Relaxed structures: Fm-3m Cu(111) on Pa-3 PdAs2(111)

12 cells of Cu(111) on 1 of PdAs2(111), with [1-21] along [10-1]; the film is strained by −2.8% and −2.8% in the plane and +1.7% along its normal. The learned potential PET-MAD placed the film on the substrate, for up to three pairs of terminations. DFT then relaxed up to 6 Å on each side of the interface, with the rest of the substrate held and the rest of the film rigid, and the same atoms of each slab alone.

The interface (As32Cu72Pd16), relaxed in r2SCAN+rVV10:
120
Lattice="8.4995 0 0 -4.2497 7.3608 0 0 0 38.4" pbc="T T F"
As 5.964 0.062 6.678
As 1.323 2.158 6.689
As 5.46 5.129 6.685
As -0.991 1.809 7.596
As 3.175 5.602 7.603
As -2.186 7.305 7.601
As 4.249 2.454 8.04
Pd 4.352 0.031 8.756
Pd 2.1 3.576 8.757
Pd 6.297 3.754 8.756
Pd -4.25 7.36 9.05
As -0.001 4.907 9.302
As 6.338 0.121 10.222
As 1.186 1.809 10.223
As 5.224 5.425 10.224
As 3.174 0.647 10.946
As 6.354 2.423 10.946
As 3.222 4.289 10.947
As 0 4.907 11.785
Pd 0 2.454 12.309
Pd 4.25 2.454 12.309
Pd -2.125 6.134 12.309
Pd 2.125 6.134 12.309
As 0 0 12.834
As 5.238 0.571 13.641
As 2.125 2.539 13.641
As 5.386 4.251 13.641
As -1.148 3.111 14.434
As 2.131 4.807 14.43
As -0.976 6.799 14.43
As 4.248 7.358 15.26
Pd 0.003 4.903 15.736
Pd 2.137 1.216 15.78
Pd 6.38 1.239 15.777
Pd 4.237 4.899 15.778
As 4.245 2.452 16.401
As 0.969 3.01 17.076
As -2.131 5.02 17.076
As 1.16 6.693 17.072
As -0.996 1.837 17.942
As 3.15 5.585 17.945
As -2.168 7.296 17.951
As 4.249 2.462 18.947
Pd 4.241 0.001 19.156
Pd 8.489 0.005 19.237
Pd -2.113 3.678 19.155
Pd 2.121 3.696 19.167
As 0.001 4.913 19.553
Cu 2.808 0.041 21.347
Cu 4.978 1.285 21.32
Cu 4.938 3.735 21.341
Cu 2.847 4.979 21.341
Cu 7.071 0.054 21.387
Cu 0.723 1.276 21.373
Cu -1.393 2.477 21.364
Cu 2.84 2.478 21.354
Cu -3.541 6.165 21.39
Cu 0.739 3.704 21.488
Cu -1.454 4.941 21.468
Cu 0.718 6.207 21.469
Cu 3.543 1.253 23.434
Cu 5.655 2.491 23.434
Cu 3.529 3.714 23.437
Cu 1.418 0.024 23.464
Cu 5.667 0.052 23.486
Cu -0.706 1.27 23.467
Cu 1.422 2.473 23.494
Cu -0.71 3.707 23.521
Cu 5.641 4.94 23.488
Cu 1.413 4.953 23.519
Cu -0.724 6.162 23.51
Cu 3.52 6.166 23.462
Cu 8.483 0.017 25.547
Cu 4.228 2.472 25.54
Cu 4.234 0.024 25.565
Cu 2.112 1.24 25.562
Cu 6.36 1.258 25.556
Cu -0.012 2.468 25.579
Cu 2.111 3.699 25.57
Cu 6.349 3.699 25.562
Cu -0.018 4.927 25.59
Cu 4.224 4.925 25.561
Cu -2.147 6.151 25.579
Cu 2.108 6.162 25.58
Cu 2.803 0 27.659
Cu 7.052 0 27.659
Cu 0.678 1.227 27.659
Cu 4.928 1.227 27.659
Cu 2.803 2.454 27.659
Cu 7.052 2.454 27.659
Cu 0.678 3.681 27.659
Cu 4.928 3.681 27.659
Cu -1.447 4.907 27.659
Cu 2.803 4.907 27.659
Cu 0.678 6.134 27.659
Cu 4.928 6.134 27.659
Cu 1.379 0.001 29.721
Cu 5.629 0.001 29.721
Cu 3.504 1.228 29.721
Cu 7.754 1.228 29.721
Cu 1.379 2.455 29.721
Cu 5.629 2.455 29.721
Cu -0.745 3.682 29.721
Cu 3.504 3.682 29.721
Cu 1.379 4.909 29.721
Cu 5.629 4.909 29.721
Cu -0.745 6.135 29.721
Cu 3.504 6.135 29.721
Cu 4.213 0.002 31.789
Cu 8.463 0.002 31.789
Cu 2.088 1.229 31.789
Cu 6.338 1.229 31.789
Cu -0.037 2.456 31.789
Cu 4.213 2.456 31.789
Cu 2.088 3.683 31.789
Cu 6.338 3.683 31.789
Cu -0.037 4.909 31.789
Cu 4.213 4.909 31.789
Cu -2.162 6.136 31.789
Cu 2.088 6.136 31.789

The strained slab of Fm-3m Cu(111) alone (Cu72), relaxed in r2SCAN+rVV10:
72
Lattice="8.4995 0 0 -4.2497 7.3608 0 0 0 24" pbc="T T F"
Cu 2.85 0.075 6.77
Cu 7.099 0.075 6.769
Cu 0.725 1.301 6.769
Cu 4.974 1.301 6.769
Cu -1.4 2.528 6.769
Cu 2.85 2.528 6.769
Cu 0.725 3.755 6.77
Cu 4.974 3.755 6.769
Cu -1.4 4.982 6.77
Cu 2.85 4.982 6.77
Cu -3.525 6.209 6.769
Cu 0.725 6.209 6.77
Cu 1.423 0.059 8.854
Cu 5.673 0.059 8.855
Cu -0.702 1.286 8.854
Cu 3.548 1.286 8.854
Cu 1.423 2.512 8.855
Cu 5.673 2.513 8.854
Cu -0.702 3.739 8.855
Cu 3.548 3.739 8.854
Cu -2.827 4.966 8.855
Cu 1.423 4.966 8.855
Cu -0.702 6.193 8.855
Cu 3.548 6.193 8.854
Cu -0.003 0.048 10.941
Cu 4.247 0.048 10.941
Cu 2.122 1.274 10.941
Cu 6.372 1.274 10.941
Cu -0.003 2.501 10.941
Cu 4.247 2.501 10.94
Cu -2.128 3.728 10.941
Cu 2.122 3.728 10.941
Cu -0.003 4.955 10.941
Cu 4.247 4.955 10.941
Cu -2.128 6.182 10.941
Cu 2.122 6.182 10.941
Cu 2.82 0.031 13.034
Cu 7.069 0.031 13.034
Cu 0.695 1.258 13.034
Cu 4.944 1.258 13.034
Cu -1.43 2.484 13.034
Cu 2.82 2.484 13.034
Cu 0.695 3.711 13.034
Cu 4.944 3.711 13.034
Cu -1.43 4.938 13.034
Cu 2.82 4.938 13.034
Cu -3.555 6.165 13.034
Cu 0.695 6.165 13.034
Cu 1.396 0.032 15.096
Cu 5.646 0.032 15.096
Cu 3.521 1.259 15.096
Cu 7.771 1.259 15.096
Cu 1.396 2.486 15.096
Cu 5.646 2.486 15.096
Cu -0.729 3.712 15.096
Cu 3.521 3.712 15.096
Cu 1.396 4.939 15.096
Cu 5.646 4.939 15.096
Cu -0.729 6.166 15.096
Cu 3.521 6.166 15.096
Cu 4.23 0.033 17.164
Cu 8.479 0.033 17.164
Cu 2.105 1.26 17.164
Cu 6.354 1.26 17.164
Cu -0.02 2.486 17.164
Cu 4.23 2.486 17.164
Cu 2.105 3.713 17.164
Cu 6.354 3.713 17.164
Cu -0.02 4.94 17.164
Cu 4.23 4.94 17.164
Cu -2.145 6.167 17.164
Cu 2.105 6.167 17.164

The interface (As32Cu72Pd16), relaxed in r2SCAN+rVV10:
120
Lattice="8.4995 0 0 -4.2497 7.3608 0 0 0 38.4" pbc="T T F"
As 4.25 2.45 6.69
As 2.139 0.982 7.114
As 6.575 1.349 7.112
As 4.037 5.025 7.117
Pd 0.005 0.003 8.127
Pd 4.275 0.147 8.143
Pd 2.243 3.59 8.139
Pd 6.234 3.623 8.137
As -0.001 4.905 8.471
As 6.374 0.096 9.423
As 1.146 1.802 9.424
As 5.235 5.468 9.42
As 3.124 0.646 10.259
As 6.382 2.385 10.258
As 3.246 4.333 10.256
As 0.001 4.908 10.935
Pd -0.009 2.468 11.6
Pd 4.251 2.454 11.583
Pd -2.107 6.137 11.596
Pd 2.119 6.118 11.597
As 0 0 12.117
As 5.238 0.571 12.924
As 2.125 2.539 12.924
As 5.386 4.251 12.924
As -1.136 3.11 13.731
As 2.125 4.822 13.731
As -0.989 6.79 13.731
As 0 0 14.538
Pd 2.119 1.226 15.057
Pd 6.375 1.23 15.066
Pd 0.003 4.909 15.064
Pd 4.253 4.908 15.063
As 4.246 2.455 15.536
As 1.078 3.095 16.407
As -2.104 4.89 16.406
As 1.019 6.755 16.408
As -0.919 1.929 17.143
As 3.042 5.62 17.14
As -2.149 7.196 17.136
As 4.246 2.448 17.959
Pd 8.492 0.01 18.42
Pd 4.12 0.03 18.556
Pd 6.392 3.588 18.553
Pd 2.199 3.776 18.563
As -0.016 4.915 19.241
As 6.323 0.824 19.51
As 1.822 1.459 19.522
As 4.542 5.053 19.496
Cu -1.415 2.463 21.217
Cu 0.746 3.679 21.232
Cu 0.735 6.175 21.233
Cu 2.861 0.036 21.256
Cu -1.413 4.92 21.253
Cu 2.862 4.907 21.273
Cu 5.009 3.678 21.442
Cu 4.952 1.239 21.457
Cu 0.678 1.251 21.546
Cu 2.862 2.499 21.451
Cu -3.489 6.188 21.515
Cu 2.872 7.333 21.536
Cu -0.685 3.669 23.357
Cu 1.449 4.921 23.367
Cu -0.695 6.144 23.37
Cu 1.452 0.013 23.529
Cu -0.698 1.241 23.536
Cu 3.555 1.238 23.488
Cu 1.433 2.498 23.513
Cu 5.696 2.455 23.483
Cu 3.571 3.698 23.487
Cu -2.772 4.908 23.496
Cu 3.569 6.132 23.527
Cu 1.411 7.341 23.506
Cu 0.011 4.899 25.493
Cu 2.134 1.23 25.579
Cu 6.376 1.211 25.577
Cu 4.26 2.446 25.573
Cu 0.007 2.458 25.573
Cu -2.104 3.668 25.555
Cu 2.134 3.69 25.564
Cu 4.275 4.894 25.575
Cu -2.105 6.124 25.572
Cu 2.129 6.116 25.567
Cu -0.006 7.346 25.555
Cu -4.242 7.356 25.59
Cu 0.704 1.195 27.658
Cu 4.954 1.195 27.658
Cu 2.829 2.422 27.658
Cu 7.079 2.422 27.658
Cu 0.704 3.649 27.658
Cu 4.954 3.649 27.658
Cu -1.421 4.876 27.658
Cu 2.829 4.876 27.658
Cu 0.704 6.103 27.658
Cu 4.954 6.103 27.658
Cu -1.421 7.329 27.658
Cu 2.829 7.329 27.658
Cu 3.531 1.196 29.721
Cu 7.781 1.196 29.721
Cu 1.406 2.423 29.721
Cu 5.656 2.423 29.721
Cu -0.719 3.65 29.721
Cu 3.531 3.65 29.721
Cu 1.406 4.877 29.721
Cu 5.656 4.877 29.721
Cu -0.719 6.104 29.721
Cu 3.531 6.104 29.721
Cu -2.844 7.33 29.721
Cu 1.406 7.33 29.721
Cu 2.114 1.197 31.789
Cu 6.364 1.197 31.789
Cu -0.011 2.424 31.789
Cu 4.239 2.424 31.789
Cu 2.114 3.651 31.789
Cu 6.364 3.651 31.789
Cu -0.01 4.878 31.789
Cu 4.239 4.878 31.789
Cu -2.135 6.104 31.789
Cu 2.114 6.104 31.789
Cu -0.01 7.331 31.789
Cu 4.239 7.331 31.789

The interface (As32Cu72Pd16), relaxed in r2SCAN+rVV10:
120
Lattice="8.4995 0 0 -4.2497 7.3608 0 0 0 38.4" pbc="T T F"
As 4.246 7.359 6.653
Pd 2.059 1.185 7.235
Pd 6.438 1.186 7.234
Pd 4.238 4.981 7.236
Pd -0.002 4.902 7.278
As 4.248 2.452 7.51
As 1.042 3.054 8.398
As -2.129 4.93 8.391
As 1.079 6.73 8.395
As -0.935 1.91 9.273
As 3.059 5.601 9.279
As -2.126 7.209 9.275
As 4.249 2.455 9.964
Pd 0 0.001 10.639
Pd 4.259 0.004 10.609
Pd 2.124 3.673 10.607
Pd 6.366 3.685 10.605
As -0.002 4.907 11.138
As 6.375 0.085 11.944
As 1.136 1.797 11.944
As 5.238 5.478 11.944
As 3.113 0.656 12.752
As 6.375 2.368 12.752
As 3.261 4.336 12.752
As 0 4.907 13.559
Pd 0 2.454 14.083
Pd 4.25 2.454 14.083
Pd -2.125 6.134 14.083
Pd 2.125 6.134 14.083
As -4.249 7.358 14.596
As 5.206 0.572 15.412
As 2.139 2.563 15.422
As 5.403 4.224 15.418
As -1.138 3.078 16.222
As 2.137 4.829 16.224
As -1.005 6.797 16.225
As 4.243 7.348 17.003
Pd 6.315 1.194 17.518
Pd 2.143 1.28 17.521
Pd 4.29 4.856 17.527
Pd -0.008 4.908 17.572
As 4.251 2.435 18.452
As 1.009 3.103 18.984
As -2.079 4.917 18.983
As 1.06 6.686 18.978
As -2.117 7.316 19.547
As -1.046 1.845 19.562
As 3.143 5.475 19.569
Cu 4.244 7.35 20.927
Cu 4.249 2.455 21.031
Cu -2.097 3.665 21.091
Cu 2.125 3.7 21.097
Cu -0.02 7.345 21.084
Cu 2.146 1.21 21.544
Cu 6.363 1.253 21.549
Cu -0.003 4.911 21.483
Cu 0.079 2.466 21.564
Cu 4.23 4.895 21.56
Cu -2.152 6.062 21.565
Cu 2.077 6.199 21.573
Cu 4.902 1.22 23.421
Cu 2.847 2.5 23.411
Cu 4.989 3.641 23.42
Cu 0.739 3.697 23.532
Cu -1.419 4.873 23.527
Cu 0.675 6.158 23.534
Cu 7.09 0.016 23.563
Cu 0.714 1.216 23.558
Cu -1.406 2.463 23.55
Cu 2.817 4.913 23.557
Cu 4.935 6.142 23.556
Cu -1.422 7.347 23.554
Cu 3.526 1.22 25.581
Cu 7.781 1.213 25.632
Cu 1.421 2.444 25.607
Cu 5.647 2.429 25.575
Cu -0.714 3.664 25.617
Cu 3.538 3.658 25.58
Cu 1.401 4.897 25.618
Cu 5.65 4.874 25.601
Cu -0.725 6.112 25.621
Cu 3.524 6.114 25.631
Cu -2.846 7.342 25.636
Cu 1.393 7.353 25.607
Cu 2.098 1.185 27.704
Cu 6.348 1.185 27.704
Cu -0.026 2.412 27.704
Cu 4.223 2.412 27.704
Cu 2.098 3.639 27.704
Cu 6.348 3.639 27.704
Cu -0.027 4.866 27.704
Cu 4.223 4.866 27.704
Cu -2.151 6.092 27.704
Cu 2.098 6.092 27.704
Cu -0.027 7.319 27.704
Cu 4.223 7.319 27.704
Cu 0.675 1.186 29.767
Cu 4.925 1.186 29.767
Cu 2.8 2.413 29.767
Cu 7.05 2.413 29.767
Cu 0.675 3.64 29.767
Cu 4.925 3.64 29.767
Cu -1.45 4.867 29.767
Cu 2.8 4.867 29.767
Cu 0.675 6.093 29.767
Cu 4.925 6.093 29.767
Cu -1.45 7.32 29.767
Cu 2.8 7.32 29.767
Cu 3.508 1.187 31.834
Cu 7.758 1.187 31.834
Cu 1.383 2.414 31.834
Cu 5.633 2.414 31.834
Cu -0.741 3.641 31.834
Cu 3.508 3.641 31.834
Cu 1.384 4.867 31.834
Cu 5.633 4.867 31.834
Cu -0.741 6.094 31.834
Cu 3.508 6.094 31.834
Cu -2.866 7.321 31.834
Cu 1.383 7.321 31.834
